Relaxed structures from a DFT study of PH3 adsorbed on bare β-Mo2N(001)

They can include metastable forms and reference structures, such as a clean host or a free molecule. Learned potentials proposed many of the starting structures, and made any amorphous part.

A slab (H3Mo64N32P), relaxed in r2SCAN+rVV10 with the first 48 atoms held:
100
Lattice="12.0144 0 0 0 12.0144 0 0 0 23" pbc="T T F"
Mo 3.004 0 5
Mo 9.011 0 5
Mo 0 3.004 5
Mo 6.007 3.004 5
Mo 3.004 6.007 5
Mo 9.011 6.007 5
Mo 0 9.011 5
Mo 6.007 9.011 5
N 4.505 1.502 5.111
N 10.513 1.502 5.111
N 1.502 4.505 5.111
N 7.509 4.505 5.111
N 4.505 7.509 5.111
N 10.513 7.509 5.111
N 1.502 10.513 5.111
N 7.509 10.513 5.111
Mo 0 0 5.221
Mo 6.007 0 5.221
Mo 3.004 3.004 5.221
Mo 9.011 3.004 5.221
Mo 0 6.007 5.221
Mo 6.007 6.007 5.221
Mo 3.004 9.011 5.221
Mo 9.011 9.011 5.221
Mo 1.502 1.502 6.975
Mo 7.509 1.502 6.975
Mo 4.505 4.505 6.975
Mo 10.513 4.505 6.975
Mo 1.502 7.509 6.975
Mo 7.509 7.509 6.975
Mo 4.505 10.513 6.975
Mo 10.513 10.513 6.975
N 3.004 0 7.085
N 9.011 0 7.085
N 0 3.004 7.085
N 6.007 3.004 7.085
N 3.004 6.007 7.085
N 9.011 6.007 7.085
N 0 9.011 7.085
N 6.007 9.011 7.085
Mo 4.505 1.502 7.196
Mo 10.513 1.502 7.196
Mo 1.502 4.505 7.196
Mo 7.509 4.505 7.196
Mo 4.505 7.509 7.196
Mo 10.513 7.509 7.196
Mo 1.502 10.513 7.196
Mo 7.509 10.513 7.196
N 1.506 1.504 9.075
N 7.504 1.502 9.076
N 4.504 4.502 9.075
N 10.51 4.504 9.082
N 1.504 7.512 9.082
N 7.508 7.507 9.082
N 4.506 10.518 9.076
N 10.515 10.514 9.081
Mo 0.001 0.002 9.184
Mo 3.002 3.004 9.181
Mo 9.009 3 9.186
Mo 6.004 6.006 9.185
Mo 12.01 6.013 9.184
Mo 3.007 9.013 9.185
Mo 9.018 9.005 9.184
Mo 6.008 12.013 9.176
Mo 0.003 3.007 9.306
Mo 6.028 3.026 9.301
Mo 3 6.005 9.306
Mo 9.01 6.006 9.309
Mo -0.001 9.01 9.309
Mo 6.011 9.014 9.306
Mo 2.986 11.999 9.301
Mo 9.008 12.011 9.306
Mo 4.512 1.506 11.039
Mo 10.514 1.501 10.974
Mo 1.495 4.513 10.978
Mo 7.511 4.508 10.969
Mo 4.506 7.512 10.974
Mo 10.513 7.508 10.977
Mo 1.501 10.512 10.968
Mo 7.518 10.504 10.976
Mo 1.481 1.488 11.063
Mo 7.531 1.516 11.063
Mo 4.514 4.53 11.062
Mo 10.521 4.502 11.071
Mo 1.502 7.498 11.071
Mo 7.504 7.519 11.07
Mo 4.485 10.494 11.064
Mo 10.5 10.514 11.07
N 2.966 3.036 11.32
N 6.044 11.972 11.308
N 9.019 3.011 11.374
N 6.014 6.014 11.373
N 12.005 6.014 11.372
N 2.993 9.001 11.372
N 9.02 8.999 11.372
N 12.006 12.005 11.371
P 4.506 1.479 13.515
H 4.995 0.321 14.162
H 3.272 1.583 14.201
H 5.204 2.429 14.304

A slab (H3Mo64N32P), relaxed in r2SCAN+rVV10 with the first 48 atoms held:
100
Lattice="12.0144 0 0 0 12.0144 0 0 0 23" pbc="T T F"
Mo 3.004 0 5
Mo 9.011 0 5
Mo 0 3.004 5
Mo 6.007 3.004 5
Mo 3.004 6.007 5
Mo 9.011 6.007 5
Mo 0 9.011 5
Mo 6.007 9.011 5
N 4.505 1.502 5.111
N 10.513 1.502 5.111
N 1.502 4.505 5.111
N 7.509 4.505 5.111
N 4.505 7.509 5.111
N 10.513 7.509 5.111
N 1.502 10.513 5.111
N 7.509 10.513 5.111
Mo 0 0 5.221
Mo 6.007 0 5.221
Mo 3.004 3.004 5.221
Mo 9.011 3.004 5.221
Mo 0 6.007 5.221
Mo 6.007 6.007 5.221
Mo 3.004 9.011 5.221
Mo 9.011 9.011 5.221
Mo 1.502 1.502 6.975
Mo 7.509 1.502 6.975
Mo 4.505 4.505 6.975
Mo 10.513 4.505 6.975
Mo 1.502 7.509 6.975
Mo 7.509 7.509 6.975
Mo 4.505 10.513 6.975
Mo 10.513 10.513 6.975
N 3.004 0 7.085
N 9.011 0 7.085
N 0 3.004 7.085
N 6.007 3.004 7.085
N 3.004 6.007 7.085
N 9.011 6.007 7.085
N 0 9.011 7.085
N 6.007 9.011 7.085
Mo 4.505 1.502 7.196
Mo 10.513 1.502 7.196
Mo 1.502 4.505 7.196
Mo 7.509 4.505 7.196
Mo 4.505 7.509 7.196
Mo 10.513 7.509 7.196
Mo 1.502 10.513 7.196
Mo 7.509 10.513 7.196
N 1.503 1.503 9.08
N 7.508 1.5 9.08
N 4.504 4.51 9.076
N 10.514 4.506 9.08
N 1.507 7.508 9.076
N 7.505 7.51 9.076
N 4.506 10.508 9.076
N 10.511 10.512 9.08
Mo 6.007 -0.001 9.183
Mo 12.011 0.004 9.184
Mo 3.003 3.004 9.183
Mo 9.014 3 9.184
Mo 0.001 6.008 9.183
Mo 5.997 6.018 9.191
Mo 3.014 9 9.194
Mo 9.01 9.011 9.183
Mo 9.009 -0.001 9.308
Mo 0.001 3.005 9.308
Mo 6.01 3.007 9.306
Mo 3.004 6.007 9.313
Mo 9.008 6.004 9.306
Mo 0.004 9.015 9.306
Mo 6.007 9.011 9.312
Mo 3 12.01 9.306
Mo 4.505 1.502 10.97
Mo 10.512 1.502 10.976
Mo 1.501 4.505 10.965
Mo 7.515 4.5 10.975
Mo 4.507 7.507 11.036
Mo 10.512 7.509 10.97
Mo 1.494 10.521 10.976
Mo 7.51 10.514 10.965
Mo 1.505 1.499 11.069
Mo 7.506 1.506 11.069
Mo 4.507 4.479 11.063
Mo 10.509 4.508 11.069
Mo 1.477 7.507 11.063
Mo 7.535 7.508 11.063
Mo 4.507 10.537 11.063
Mo 10.515 10.509 11.069
N 6.028 5.987 11.339
N 2.979 9.036 11.342
N 6.012 0.005 11.372
N 12.008 0.006 11.368
N 2.999 3 11.371
N 9.015 2.999 11.367
N 12.009 6.003 11.372
N 9.015 9.015 11.371
H 3.644 6.871 13.048
H 5.139 8.352 13.05
H 5.394 6.598 14.145
P 4.395 7.606 14.063

A slab (H3Mo64N32P), relaxed in r2SCAN+rVV10 with the first 48 atoms held:
100
Lattice="12.0144 0 0 0 12.0144 0 0 0 23" pbc="T T F"
Mo 3.004 0 5
Mo 9.011 0 5
Mo 0 3.004 5
Mo 6.007 3.004 5
Mo 3.004 6.007 5
Mo 9.011 6.007 5
Mo 0 9.011 5
Mo 6.007 9.011 5
N 4.505 1.502 5.111
N 10.513 1.502 5.111
N 1.502 4.505 5.111
N 7.509 4.505 5.111
N 4.505 7.509 5.111
N 10.513 7.509 5.111
N 1.502 10.513 5.111
N 7.509 10.513 5.111
Mo 0 0 5.221
Mo 6.007 0 5.221
Mo 3.004 3.004 5.221
Mo 9.011 3.004 5.221
Mo 0 6.007 5.221
Mo 6.007 6.007 5.221
Mo 3.004 9.011 5.221
Mo 9.011 9.011 5.221
Mo 1.502 1.502 6.975
Mo 7.509 1.502 6.975
Mo 4.505 4.505 6.975
Mo 10.513 4.505 6.975
Mo 1.502 7.509 6.975
Mo 7.509 7.509 6.975
Mo 4.505 10.513 6.975
Mo 10.513 10.513 6.975
N 3.004 0 7.085
N 9.011 0 7.085
N 0 3.004 7.085
N 6.007 3.004 7.085
N 3.004 6.007 7.085
N 9.011 6.007 7.085
N 0 9.011 7.085
N 6.007 9.011 7.085
Mo 4.505 1.502 7.196
Mo 10.513 1.502 7.196
Mo 1.502 4.505 7.196
Mo 7.509 4.505 7.196
Mo 4.505 7.509 7.196
Mo 10.513 7.509 7.196
Mo 1.502 10.513 7.196
Mo 7.509 10.513 7.196
N 1.501 1.503 9.072
N 7.521 1.51 9.075
N 4.493 4.497 9.075
N 10.512 4.505 9.072
N 1.492 7.495 9.075
N 7.501 7.518 9.079
N 4.512 10.505 9.079
N 10.522 10.526 9.075
Mo 0.027 0.011 9.179
Mo 6.024 0 9.182
Mo 0 3.004 9.247
Mo 2.993 2.978 9.179
Mo 9.021 3.03 9.178
Mo 5.99 6.008 9.182
Mo 11.987 5.996 9.179
Mo 3.003 8.993 9.182
Mo 9.011 9.029 9.182
Mo 6.007 3.004 9.303
Mo 3.037 6.04 9.29
Mo 8.995 6.023 9.29
Mo 0 9.011 9.303
Mo 6.007 9.011 9.309
Mo 3.019 11.999 9.29
Mo 8.978 11.982 9.29
Mo 4.523 1.5 10.979
Mo 7.491 4.507 10.979
Mo 4.503 7.507 10.963
Mo 10.511 7.527 10.979
Mo 1.503 10.495 10.979
Mo 7.511 10.515 10.963
Mo 7.466 1.465 11.062
Mo 10.508 1.498 11.105
Mo 1.446 1.556 11.084
Mo 1.506 4.51 11.105
Mo 4.549 4.543 11.062
Mo 10.568 4.451 11.083
Mo 7.534 7.484 11.062
Mo 1.539 7.552 11.062
Mo 4.481 10.537 11.062
Mo 10.475 10.469 11.062
N 3.11 2.975 11.299
N 8.904 3.033 11.299
N 11.986 6.114 11.299
N 0.028 11.908 11.299
N 6.008 6.044 11.389
N 3.039 9.012 11.389
N 8.974 9.01 11.389
N 6.006 11.978 11.389
P 0 3.004 12.415
H 10.287 1.28 12.8
H 1.725 4.731 12.8
H -0.001 3.004 13.833

A slab (H3Mo64N32P), relaxed in rev-vdW-DF2 with the first 48 atoms held:
100
Lattice="12.0456 0 0 0 12.0456 0 0 0 23.0598" pbc="T T F"
Mo 3.012 0 5.013
Mo 9.034 0 5.013
Mo 0 3.012 5.013
Mo 6.023 3.012 5.013
Mo 3.012 6.023 5.013
Mo 9.034 6.023 5.013
Mo 0 9.034 5.013
Mo 6.023 9.034 5.013
N 4.517 1.506 5.124
N 10.54 1.506 5.124
N 1.506 4.517 5.124
N 7.529 4.517 5.124
N 4.517 7.529 5.124
N 10.54 7.529 5.124
N 1.506 10.54 5.124
N 7.529 10.54 5.124
Mo 0 0 5.235
Mo 6.023 0 5.235
Mo 3.012 3.012 5.235
Mo 9.034 3.012 5.235
Mo 0 6.023 5.235
Mo 6.023 6.023 5.235
Mo 3.012 9.034 5.235
Mo 9.034 9.034 5.235
Mo 1.506 1.506 6.993
Mo 7.529 1.506 6.993
Mo 4.517 4.517 6.993
Mo 10.54 4.517 6.993
Mo 1.506 7.529 6.993
Mo 7.529 7.529 6.993
Mo 4.517 10.54 6.993
Mo 10.54 10.54 6.993
N 3.012 0 7.103
N 9.034 0 7.103
N 0 3.012 7.103
N 6.023 3.012 7.103
N 3.012 6.023 7.103
N 9.034 6.023 7.103
N 0 9.034 7.103
N 6.023 9.034 7.103
Mo 4.517 1.506 7.215
Mo 10.54 1.506 7.215
Mo 1.506 4.517 7.215
Mo 7.529 4.517 7.215
Mo 4.517 7.529 7.215
Mo 10.54 7.529 7.215
Mo 1.506 10.54 7.215
Mo 7.529 10.54 7.215
N 1.508 1.507 9.102
N 7.524 1.507 9.104
N 4.516 4.515 9.103
N 10.538 4.516 9.108
N 1.507 7.531 9.108
N 7.527 7.527 9.107
N 4.516 10.544 9.104
N 10.541 10.541 9.107
Mo -0.001 0.001 9.206
Mo 3.011 3.012 9.211
Mo 9.034 3.008 9.21
Mo 6.022 6.023 9.206
Mo 12.042 6.027 9.206
Mo 3.015 9.034 9.209
Mo 9.04 9.029 9.206
Mo 6.026 12.043 9.2
Mo 0.001 3.014 9.326
Mo 6.039 3.03 9.32
Mo 3.009 6.022 9.326
Mo 9.033 6.022 9.329
Mo 0.001 9.035 9.329
Mo 6.026 9.037 9.326
Mo 2.993 12.03 9.319
Mo 9.031 12.043 9.326
Mo 10.539 1.504 11.014
Mo 1.499 4.524 11.018
Mo 7.529 4.518 11.009
Mo 4.518 7.529 11.014
Mo 10.541 7.527 11.016
Mo 1.505 10.54 11.008
Mo 7.538 10.53 11.015
Mo 1.485 1.499 11.095
Mo 4.519 1.503 11.068
Mo 7.546 1.523 11.098
Mo 4.524 4.538 11.096
Mo 10.544 4.516 11.104
Mo 1.506 7.524 11.104
Mo 7.526 7.536 11.103
Mo 4.499 10.523 11.098
Mo 10.532 10.542 11.103
N 6.06 12.008 11.331
N 2.982 3.04 11.354
N 9.042 3.019 11.393
N 6.029 6.028 11.39
N 12.039 6.029 11.387
N 3.004 9.027 11.393
N 9.044 9.024 11.389
N 12.04 12.039 11.39
P 4.526 1.471 13.553
H 5.39 0.541 14.196
H 3.338 1.174 14.287
H 4.887 2.627 14.309

A slab (H3Mo64N32P), relaxed in vdW-DF2 with the first 48 atoms held:
100
Lattice="12.3616 0 0 0 12.3616 0 0 0 23.6647" pbc="T T F"
Mo 3.091 0 5.145
Mo 9.271 0 5.145
Mo 0 3.091 5.145
Mo 6.181 3.091 5.145
Mo 3.091 6.181 5.145
Mo 9.271 6.181 5.145
Mo 0 9.271 5.145
Mo 6.181 9.271 5.145
N 4.635 1.545 5.259
N 10.817 1.545 5.259
N 1.545 4.635 5.259
N 7.726 4.635 5.259
N 4.635 7.726 5.259
N 10.817 7.726 5.259
N 1.545 10.817 5.259
N 7.726 10.817 5.259
Mo 0 0 5.372
Mo 6.181 0 5.372
Mo 3.091 3.091 5.372
Mo 9.271 3.091 5.372
Mo 0 6.181 5.372
Mo 6.181 6.181 5.372
Mo 3.091 9.271 5.372
Mo 9.271 9.271 5.372
Mo 1.545 1.545 7.177
Mo 7.726 1.545 7.177
Mo 4.635 4.635 7.177
Mo 10.817 4.635 7.177
Mo 1.545 7.726 7.177
Mo 7.726 7.726 7.177
Mo 4.635 10.817 7.177
Mo 10.817 10.817 7.177
N 3.091 0 7.29
N 9.271 0 7.29
N 0 3.091 7.29
N 6.181 3.091 7.29
N 3.091 6.181 7.29
N 9.271 6.181 7.29
N 0 9.271 7.29
N 6.181 9.271 7.29
Mo 4.635 1.545 7.404
Mo 10.817 1.545 7.404
Mo 1.545 4.635 7.404
Mo 7.726 4.635 7.404
Mo 4.635 7.726 7.404
Mo 10.817 7.726 7.404
Mo 1.545 10.817 7.404
Mo 7.726 10.817 7.404
N 1.551 1.548 9.354
N 7.718 1.544 9.356
N 4.633 4.63 9.354
N 10.812 4.633 9.363
N 1.548 7.73 9.363
N 7.724 7.723 9.361
N 4.637 10.824 9.355
N 10.82 10.819 9.361
Mo 0.002 0.002 9.457
Mo 3.092 3.088 9.466
Mo 9.269 3.085 9.461
Mo 6.179 6.179 9.457
Mo 12.358 6.184 9.457
Mo 3.096 9.274 9.461
Mo 9.278 9.265 9.457
Mo 6.182 12.36 9.453
Mo 0.003 3.095 9.615
Mo 6.2 3.111 9.612
Mo 3.086 6.177 9.615
Mo 9.275 6.184 9.62
Mo 6.185 9.275 9.615
Mo 12.359 9.268 9.62
Mo 3.069 12.342 9.612
Mo 9.268 12.357 9.615
Mo 10.817 1.543 11.32
Mo 1.542 4.639 11.328
Mo 7.727 4.639 11.316
Mo 4.638 7.725 11.32
Mo 10.819 7.724 11.326
Mo 1.541 10.816 11.317
Mo 7.73 10.812 11.325
Mo 1.511 1.527 11.402
Mo 4.639 1.54 11.39
Mo 7.761 1.581 11.405
Mo 10.826 4.635 11.414
Mo 4.655 4.67 11.402
Mo 1.546 7.717 11.414
Mo 7.724 7.743 11.412
Mo 4.6 10.781 11.405
Mo 10.801 10.819 11.412
N 6.223 12.32 11.625
N 3.059 3.124 11.653
N 9.288 3.105 11.706
N 6.194 6.193 11.7
N 12.355 6.188 11.696
N 3.076 9.255 11.707
N 9.283 9.261 11.698
N 12.35 12.349 11.7
P 4.662 1.522 13.97
H 5.598 0.678 14.614
H 3.514 1.14 14.713
H 4.934 2.709 14.699

A slab (H3Mo64N32P), relaxed in RPBE with the first 48 atoms held:
100
Lattice="12.137 0 0 0 12.137 0 0 0 23.2346" pbc="T T F"
Mo 3.035 0 5.051
Mo 9.103 0 5.051
Mo 0 3.035 5.051
Mo 6.068 3.035 5.051
Mo 3.035 6.068 5.051
Mo 9.103 6.068 5.051
Mo 0 9.103 5.051
Mo 6.068 9.103 5.051
N 4.551 1.517 5.163
N 10.62 1.517 5.163
N 1.517 4.551 5.163
N 7.586 4.551 5.163
N 4.551 7.586 5.163
N 10.62 7.586 5.163
N 1.517 10.62 5.163
N 7.586 10.62 5.163
Mo 0 0 5.274
Mo 6.068 0 5.274
Mo 3.035 3.035 5.274
Mo 9.103 3.035 5.274
Mo 0 6.068 5.274
Mo 6.068 6.068 5.274
Mo 3.035 9.103 5.274
Mo 9.103 9.103 5.274
Mo 1.517 1.517 7.046
Mo 7.586 1.517 7.046
Mo 4.551 4.551 7.046
Mo 10.62 4.551 7.046
Mo 1.517 7.586 7.046
Mo 7.586 7.586 7.046
Mo 4.551 10.62 7.046
Mo 10.62 10.62 7.046
N 3.035 0 7.157
N 9.103 0 7.157
N 0 3.035 7.157
N 6.068 3.035 7.157
N 3.035 6.068 7.157
N 9.103 6.068 7.157
N 0 9.103 7.157
N 6.068 9.103 7.157
Mo 4.551 1.517 7.269
Mo 10.62 1.517 7.269
Mo 1.517 4.551 7.269
Mo 7.586 4.551 7.269
Mo 4.551 7.586 7.269
Mo 10.62 7.586 7.269
Mo 1.517 10.62 7.269
Mo 7.586 10.62 7.269
N 1.521 1.518 9.175
N 7.58 1.518 9.178
N 4.551 4.548 9.176
N 10.618 4.55 9.182
N 1.518 7.588 9.182
N 7.585 7.584 9.18
N 4.55 10.625 9.178
N 10.621 10.621 9.181
Mo 0.001 0 9.294
Mo 6.068 0 9.292
Mo 3.038 3.031 9.302
Mo 9.101 3.031 9.296
Mo 6.068 6.068 9.294
Mo 12.133 6.073 9.294
Mo 3.038 9.104 9.296
Mo 9.109 9.096 9.294
Mo 0.002 3.038 9.4
Mo 6.083 3.051 9.396
Mo 3.031 6.066 9.4
Mo 9.102 6.067 9.403
Mo 0.001 9.103 9.403
Mo 6.073 9.106 9.4
Mo 3.018 12.123 9.397
Mo 9.099 12.133 9.4
Mo 10.62 1.516 11.094
Mo 1.51 4.559 11.1
Mo 7.587 4.554 11.089
Mo 4.553 7.586 11.094
Mo 10.621 7.584 11.099
Mo 1.515 10.618 11.089
Mo 7.596 10.61 11.098
Mo 1.493 1.508 11.174
Mo 4.554 1.515 11.182
Mo 7.606 1.536 11.177
Mo 4.56 4.576 11.174
Mo 10.625 4.551 11.183
Mo 1.518 7.58 11.183
Mo 7.583 7.594 11.181
Mo 4.532 10.6 11.177
Mo 10.611 10.622 11.181
N 6.113 12.093 11.438
N 9.111 3.042 11.501
N 2.999 3.069 11.458
N 6.075 6.075 11.498
N 12.13 6.076 11.497
N 3.027 9.094 11.501
N 9.114 9.091 11.498
N 12.131 12.13 11.498
P 4.572 1.493 13.699
H 5.447 0.582 14.355
H 3.4 1.183 14.454
H 4.921 2.649 14.462

A slab (H3Mo64N32P), relaxed in rev-vdW-DF2 with the first 48 atoms held:
100
Lattice="12.0456 0 0 0 12.0456 0 0 0 23.0598" pbc="T T F"
Mo 3.012 0 5.013
Mo 9.034 0 5.013
Mo 0 3.012 5.013
Mo 6.023 3.012 5.013
Mo 3.012 6.023 5.013
Mo 9.034 6.023 5.013
Mo 0 9.034 5.013
Mo 6.023 9.034 5.013
N 4.517 1.506 5.124
N 10.54 1.506 5.124
N 1.506 4.517 5.124
N 7.529 4.517 5.124
N 4.517 7.529 5.124
N 10.54 7.529 5.124
N 1.506 10.54 5.124
N 7.529 10.54 5.124
Mo 0 0 5.235
Mo 6.023 0 5.235
Mo 3.012 3.012 5.235
Mo 9.034 3.012 5.235
Mo 0 6.023 5.235
Mo 6.023 6.023 5.235
Mo 3.012 9.034 5.235
Mo 9.034 9.034 5.235
Mo 1.506 1.506 6.993
Mo 7.529 1.506 6.993
Mo 4.517 4.517 6.993
Mo 10.54 4.517 6.993
Mo 1.506 7.529 6.993
Mo 7.529 7.529 6.993
Mo 4.517 10.54 6.993
Mo 10.54 10.54 6.993
N 3.012 0 7.103
N 9.034 0 7.103
N 0 3.012 7.103
N 6.023 3.012 7.103
N 3.012 6.023 7.103
N 9.034 6.023 7.103
N 0 9.034 7.103
N 6.023 9.034 7.103
Mo 4.517 1.506 7.215
Mo 10.54 1.506 7.215
Mo 1.506 4.517 7.215
Mo 7.529 4.517 7.215
Mo 4.517 7.529 7.215
Mo 10.54 7.529 7.215
Mo 1.506 10.54 7.215
Mo 7.529 10.54 7.215
N 1.507 1.5 9.102
N 7.525 1.515 9.102
N 4.529 4.509 9.1
N 10.543 4.519 9.098
N 1.502 7.529 9.098
N 7.529 7.53 9.097
N 4.51 10.539 9.104
N 10.535 10.542 9.104
Mo 6.012 0.006 9.204
Mo 3.021 3.005 9.203
Mo 9.035 3.028 9.207
Mo 0.005 6.027 9.186
Mo 6.035 6.021 9.201
Mo 2.998 9.025 9.211
Mo 9.04 9.042 9.2
Mo 12.036 12.032 9.214
Mo 3.046 0.036 9.313
Mo 9.025 0.008 9.311
Mo 6.021 3.006 9.326
Mo 12.042 3.002 9.322
Mo 3.015 6.016 9.273
Mo 8.992 5.982 9.271
Mo 0.009 9.045 9.292
Mo 6.027 9.041 9.322
Mo 4.511 1.499 11.018
Mo 10.536 1.512 11.016
Mo 1.503 4.509 11.035
Mo 7.532 4.521 11.033
Mo 4.526 7.525 11.037
Mo 7.519 10.542 11.015
Mo 1.505 1.532 11.094
Mo 7.535 1.48 11.093
Mo 4.466 4.548 11.094
Mo 10.489 4.503 11.096
Mo 7.536 7.498 11.094
Mo 1.499 7.597 11.132
Mo 10.591 7.579 11.091
Mo 1.448 10.486 11.072
Mo 10.628 10.495 11.136
Mo 4.561 10.558 11.096
N 0.011 5.962 11.29
N 3.09 9.061 11.341
N 8.974 9.072 11.323
N 6.024 0.022 11.404
N 12.043 0.072 11.357
N 3.024 2.988 11.389
N 9.009 2.987 11.392
H 3.002 6.04 11.357
N 6.024 6.005 11.372
H 9.082 6.072 11.371
P 0.007 9.011 12.585
H 12.041 9.02 14.02

A slab (H3Mo64N32P), relaxed in vdW-DF2 with the first 48 atoms held:
100
Lattice="12.3616 0 0 0 12.3616 0 0 0 23.6647" pbc="T T F"
Mo 3.091 0 5.145
Mo 9.271 0 5.145
Mo 0 3.091 5.145
Mo 6.181 3.091 5.145
Mo 3.091 6.181 5.145
Mo 9.271 6.181 5.145
Mo 0 9.271 5.145
Mo 6.181 9.271 5.145
N 4.635 1.545 5.259
N 10.817 1.545 5.259
N 1.545 4.635 5.259
N 7.726 4.635 5.259
N 4.635 7.726 5.259
N 10.817 7.726 5.259
N 1.545 10.817 5.259
N 7.726 10.817 5.259
Mo 0 0 5.372
Mo 6.181 0 5.372
Mo 3.091 3.091 5.372
Mo 9.271 3.091 5.372
Mo 0 6.181 5.372
Mo 6.181 6.181 5.372
Mo 3.091 9.271 5.372
Mo 9.271 9.271 5.372
Mo 1.545 1.545 7.177
Mo 7.726 1.545 7.177
Mo 4.635 4.635 7.177
Mo 10.817 4.635 7.177
Mo 1.545 7.726 7.177
Mo 7.726 7.726 7.177
Mo 4.635 10.817 7.177
Mo 10.817 10.817 7.177
N 3.091 0 7.29
N 9.271 0 7.29
N 0 3.091 7.29
N 6.181 3.091 7.29
N 3.091 6.181 7.29
N 9.271 6.181 7.29
N 0 9.271 7.29
N 6.181 9.271 7.29
Mo 4.635 1.545 7.404
Mo 10.817 1.545 7.404
Mo 1.545 4.635 7.404
Mo 7.726 4.635 7.404
Mo 4.635 7.726 7.404
Mo 10.817 7.726 7.404
Mo 1.545 10.817 7.404
Mo 7.726 10.817 7.404
N 10.819 4.633 9.341
N 7.729 7.731 9.341
N 10.807 10.819 9.348
Mo 6.173 0.015 9.449
N 1.546 1.534 9.358
N 7.728 1.559 9.358
N 4.653 4.626 9.35
Mo 6.194 6.181 9.443
Mo 12.349 6.174 9.376
N 1.536 7.713 9.364
Mo 9.277 9.285 9.445
N 4.623 10.811 9.365
Mo 3.103 3.084 9.454
Mo 9.276 3.114 9.461
Mo 9.205 6.118 9.539
Mo 3.071 9.26 9.483
Mo 12.346 12.342 9.469
Mo 9.261 0.001 9.601
Mo 3.143 0.052 9.603
Mo 6.172 3.078 9.617
Mo 12.357 3.074 9.606
Mo 3.087 6.174 9.551
Mo 0.028 9.291 9.56
Mo 6.2 9.291 9.604
Mo 4.626 1.534 11.328
Mo 10.819 1.55 11.325
Mo 1.506 4.634 11.324
Mo 7.708 4.635 11.332
Mo 4.665 7.717 11.341
Mo 7.72 10.813 11.324
Mo 7.737 1.508 11.403
Mo 1.554 1.601 11.403
Mo 10.717 4.591 11.398
Mo 4.563 4.665 11.396
Mo 7.747 7.687 11.392
Mo 10.899 7.768 11.392
Mo 1.477 10.779 11.382
Mo 4.704 10.837 11.408
Mo 10.94 10.751 11.443
N 0.018 6.119 11.502
Mo 1.621 7.896 11.451
H 3.104 6.26 11.637
N 9.206 9.32 11.613
N 6.187 0.031 11.716
N 0.005 0.096 11.66
N 9.221 3.05 11.713
N 3.106 3.073 11.704
N 6.185 6.157 11.669
H 9.415 6.278 11.685
N 3.221 9.339 11.69
P 0.01 9.229 12.944
H 12.357 9.236 14.372

A slab (H3Mo64N32P), relaxed in RPBE with the first 48 atoms held:
100
Lattice="12.137 0 0 0 12.137 0 0 0 23.2346" pbc="T T F"
Mo 3.035 0 5.051
Mo 9.103 0 5.051
Mo 0 3.035 5.051
Mo 6.068 3.035 5.051
Mo 3.035 6.068 5.051
Mo 9.103 6.068 5.051
Mo 0 9.103 5.051
Mo 6.068 9.103 5.051
N 4.551 1.517 5.163
N 10.62 1.517 5.163
N 1.517 4.551 5.163
N 7.586 4.551 5.163
N 4.551 7.586 5.163
N 10.62 7.586 5.163
N 1.517 10.62 5.163
N 7.586 10.62 5.163
Mo 0 0 5.274
Mo 6.068 0 5.274
Mo 3.035 3.035 5.274
Mo 9.103 3.035 5.274
Mo 0 6.068 5.274
Mo 6.068 6.068 5.274
Mo 3.035 9.103 5.274
Mo 9.103 9.103 5.274
Mo 1.517 1.517 7.046
Mo 7.586 1.517 7.046
Mo 4.551 4.551 7.046
Mo 10.62 4.551 7.046
Mo 1.517 7.586 7.046
Mo 7.586 7.586 7.046
Mo 4.551 10.62 7.046
Mo 10.62 10.62 7.046
N 3.035 0 7.157
N 9.103 0 7.157
N 0 3.035 7.157
N 6.068 3.035 7.157
N 3.035 6.068 7.157
N 9.103 6.068 7.157
N 0 9.103 7.157
N 6.068 9.103 7.157
Mo 4.551 1.517 7.269
Mo 10.62 1.517 7.269
Mo 1.517 4.551 7.269
Mo 7.586 4.551 7.269
Mo 4.551 7.586 7.269
Mo 10.62 7.586 7.269
Mo 1.517 10.62 7.269
Mo 7.586 10.62 7.269
N 1.519 1.511 9.175
N 7.582 1.526 9.174
N 4.564 4.542 9.173
N 10.623 4.552 9.169
N 1.511 7.586 9.175
N 7.585 7.587 9.169
N 4.543 10.619 9.178
N 10.616 10.62 9.181
Mo 6.055 0.009 9.288
Mo 3.048 3.024 9.289
Mo 9.105 3.052 9.292
Mo 9.056 6.024 9.339
Mo 0.005 6.069 9.275
Mo 3.036 6.061 9.343
Mo 6.082 6.064 9.288
Mo 3.017 9.092 9.303
Mo 9.107 9.116 9.291
Mo 12.124 12.121 9.305
Mo 3.073 0.04 9.387
Mo 9.093 0.007 9.385
Mo 6.063 3.024 9.399
Mo 12.132 3.022 9.395
Mo 0.014 9.117 9.37
Mo 6.076 9.113 9.394
Mo 4.544 1.51 11.101
Mo 10.615 1.524 11.098
Mo 1.514 4.547 11.118
Mo 7.591 4.56 11.115
Mo 4.558 7.574 11.119
Mo 7.575 10.62 11.098
Mo 1.515 1.548 11.172
Mo 7.592 1.489 11.17
Mo 10.559 4.543 11.172
Mo 4.492 4.59 11.172
Mo 7.603 7.549 11.171
Mo 10.675 7.635 11.182
Mo 1.525 7.665 11.216
Mo 1.454 10.563 11.161
Mo 4.601 10.637 11.174
Mo 10.716 10.575 11.221
N 0.015 5.999 11.391
H 3.038 6.08 11.442
N 9.034 9.146 11.431
N 6.069 0.023 11.509
N 12.135 0.084 11.465
N 3.048 3.009 11.495
N 9.074 3.008 11.497
N 6.072 6.052 11.478
H 9.152 6.114 11.457
N 3.126 9.134 11.451
P 0.007 9.075 12.669
H 12.13 9.085 14.107
